Relaxed structures: P63/mmc AuSn(10-10) on P-1 HfZrO4(110) [baddeleyite (110)]

3 cells of AuSn(10-10) on 2 of HfZrO4(110), with [1-213] along [1-10]; the film is strained by +4.0% and +1.4% in the plane and −3.4% along its normal. The learned potential PET-MAD placed the film on the substrate, for up to three pairs of terminations. DFT then relaxed up to 6 Å on each side of the interface, with the rest of the substrate held and the rest of the film rigid, and the same atoms of each slab alone.

The interface (24 Au, 20 Hf, 80 O, 24 Sn and 20 Zr atoms), relaxed in r2SCAN+rVV10:
168
Lattice="0.8207 7.2366 0 -10.5893 0 0 0 0 44.8" pbc="T T F"
O -8.024 4.171 6.713
O -2.73 4.171 6.713
O -5.51 4.26 6.762
O -0.215 4.26 6.762
O -8.31 7.136 6.839
O -3.016 7.136 6.839
O -6.548 0.484 7.041
O -1.253 0.484 7.041
Zr -6.688 2.577 7.074
Zr -1.393 2.577 7.074
Hf -6.779 5.886 7.222
Hf -1.485 5.886 7.222
O -10.307 2.271 8.195
O -5.013 2.271 8.195
Hf -9.338 4.072 8.338
Hf -4.044 4.072 8.338
Zr -10.162 0.232 8.475
Zr -4.867 0.232 8.475
O -7.685 2.699 8.729
O -2.39 2.699 8.729
O -5.312 5.776 8.796
O -0.017 5.776 8.796
O -7.937 5.686 8.909
O -2.643 5.686 8.909
O -8.977 0.665 10.266
O -3.683 0.665 10.266
O -6.337 0.753 10.336
O -1.042 0.753 10.336
O -9.338 3.63 10.416
O -4.043 3.63 10.416
Zr -6.701 6.223 10.578
Zr -1.407 6.223 10.578
Hf -7.629 2.382 10.765
Hf -2.334 2.382 10.765
O -6.7 4.187 11.011
O -1.405 4.187 11.011
O -4.956 5.944 11.734
O 0.339 5.944 11.734
Hf -10.19 0.52 12.045
Hf -4.896 0.52 12.045
Zr -4.963 3.945 12.232
Zr 0.331 3.945 12.232
O -6.193 2.16 12.448
O -0.898 2.16 12.448
O -7.617 6.556 12.352
O -2.322 6.556 12.352
O -8.839 2.221 12.496
O -3.544 2.221 12.496
O -8.979 4.405 13.901
O -3.684 4.405 13.901
O -6.33 4.466 13.95
O -1.036 4.466 13.95
O -10.201 0.071 14.046
O -4.906 0.071 14.046
Zr -7.559 2.681 14.166
Zr -2.265 2.681 14.166
Hf -7.627 6.106 14.353
Hf -2.332 6.106 14.353
O -7.567 0.682 14.664
O -2.272 0.682 14.664
O -5.79 2.428 15.358
O -0.495 2.428 15.358
Hf -4.909 4.24 15.669
Hf 0.386 4.24 15.669
Zr -5.797 0.428 15.856
Zr -0.503 0.428 15.856
O -8.451 3.039 15.976
O -3.156 3.039 15.976
O -8.852 5.941 16.121
O -6.206 5.88 16.072
O -3.557 5.941 16.121
O -0.911 5.88 16.072
O -9.812 0.889 17.525
O -4.518 0.889 17.525
O -7.164 0.95 17.574
O -1.869 0.95 17.574
O -4.919 3.791 17.67
O 0.376 3.791 17.67
Zr -7.572 6.401 17.79
Zr -2.278 6.401 17.79
Hf -8.461 2.589 17.977
Hf -3.166 2.589 17.977
O -7.58 4.402 18.288
O -2.285 4.402 18.288
O -5.813 6.151 19.009
O -0.513 6.154 18.988
Hf -5.727 0.723 19.283
Hf -0.434 0.724 19.29
Zr -5.823 4.127 19.452
Zr -0.52 4.137 19.451
O -3.174 6.737 19.61
O -8.464 6.755 19.612
O -7.018 2.365 19.692
O -4.375 2.431 19.743
O -1.745 2.354 19.704
O -9.673 2.433 19.756
O -4.537 4.584 21.13
O -9.826 4.663 21.065
O -1.9 4.614 21.155
O -7.165 4.662 21.235
O -5.675 0.403 21.307
O -0.405 0.385 21.305
Zr -8.435 2.885 21.513
Zr -3.101 2.869 21.451
Hf -8.52 6.31 21.658
Hf -3.179 6.297 21.667
O -8.337 0.827 21.946
O -3.075 0.87 21.898
O -6.702 2.646 22.812
O -1.446 2.63 22.759
Hf -5.716 4.457 22.799
Hf -0.447 4.459 22.775
Zr -6.632 0.565 23.044
Zr -1.388 0.509 23.078
O -9.431 3.236 23.136
O -1.737 6.058 23.204
O -4.126 3.226 23.266
O -4.523 6.131 23.263
O -9.78 6.173 23.298
O -7.067 6.004 23.419
Sn -4.18 1.775 24.881
Sn -7.426 6.088 25.546
Sn -0.472 3.675 25.626
Au -6.772 1.182 26.035
Au -1.744 1.213 26.049
Au -8.349 3.574 26.409
Au -4.776 5.901 26.402
Au -3.079 3.748 26.605
Au 0.591 6.138 26.575
Sn -9.659 1.342 27.325
Sn -5.754 3.453 27.363
Sn -2.095 6.215 27.364
Sn -6.206 0.117 28.725
Sn -2.345 2.256 28.79
Sn -9.233 4.804 28.908
Au -6.522 4.844 29.828
Au -8.827 0.014 29.86
Au -5.019 2.443 29.938
Au 0.243 2.373 29.935
Au -1.305 4.789 29.87
Au -2.782 7.186 29.941
Sn -7.694 2.391 31.015
Sn -3.891 4.803 31.015
Sn -0.088 7.215 31.015
Sn -4.303 1.184 32.367
Sn -0.499 3.596 32.367
Sn -7.285 6.008 32.367
Au -6.948 1.183 33.504
Au -1.652 1.182 33.505
Au -8.438 3.595 33.505
Au -3.144 3.595 33.504
Au -4.635 6.007 33.505
Au 0.659 6.007 33.504
Sn -9.595 1.186 34.539
Sn -5.792 3.598 34.539
Sn -1.988 6.01 34.539
Sn -2.396 2.394 36.051
Sn -9.182 4.806 36.051
Sn -5.379 7.218 36.051
Au -5.041 2.381 37.021
Au 0.255 2.4 37.027
Au -6.531 4.812 37.027
Au -1.238 4.794 37.021
Au -8.024 7.206 37.021
Au -2.728 7.224 37.027
Sn -7.688 2.393 38.059
Sn -3.884 4.806 38.059
Sn -0.081 7.218 38.059

The strained slab of P63/mmc AuSn(10-10) alone (24 Au and 24 Sn atoms), relaxed in r2SCAN+rVV10:
48
Lattice="0.8207 7.2366 0 -10.5893 0 0 0 0 25.92" pbc="T T F"
Sn -4.162 1.261 6.502
Sn -0.358 3.673 6.502
Sn -7.144 6.086 6.502
Au -1.552 1.24 7.646
Au -6.771 1.282 7.646
Au -8.337 3.652 7.646
Au -2.967 3.694 7.646
Au -9.753 6.106 7.646
Au -4.534 6.064 7.646
Sn -9.456 1.261 8.573
Sn -5.652 3.673 8.573
Sn -1.849 6.085 8.573
Sn -6.063 0.055 10.072
Sn -2.26 2.467 10.073
Sn -9.046 4.879 10.073
Au -3.411 0.04 11.168
Au -8.716 0.069 11.167
Au -10.197 2.453 11.167
Au -4.912 2.481 11.167
Au -6.393 4.865 11.168
Au -1.109 4.894 11.167
Sn -0.769 0.055 12.276
Sn -7.555 2.467 12.276
Sn -3.751 4.88 12.276
Sn -4.163 1.26 13.627
Sn -0.359 3.673 13.627
Sn -7.146 6.085 13.627
Au -6.808 1.259 14.764
Au -1.512 1.259 14.765
Au -8.299 3.671 14.765
Au -3.005 3.671 14.764
Au -9.791 6.084 14.764
Au -4.495 6.083 14.765
Sn -9.455 1.262 15.799
Sn -5.652 3.675 15.799
Sn -1.849 6.087 15.799
Sn -6.06 0.059 17.312
Sn -2.257 2.471 17.312
Sn -9.042 4.883 17.312
Au -8.705 0.046 18.282
Au -3.409 0.065 18.288
Au -10.195 2.477 18.288
Au -4.901 2.458 18.282
Au -6.391 4.889 18.288
Au -1.098 4.87 18.282
Sn -0.762 0.058 19.319
Sn -7.548 2.47 19.319
Sn -3.745 4.882 19.319
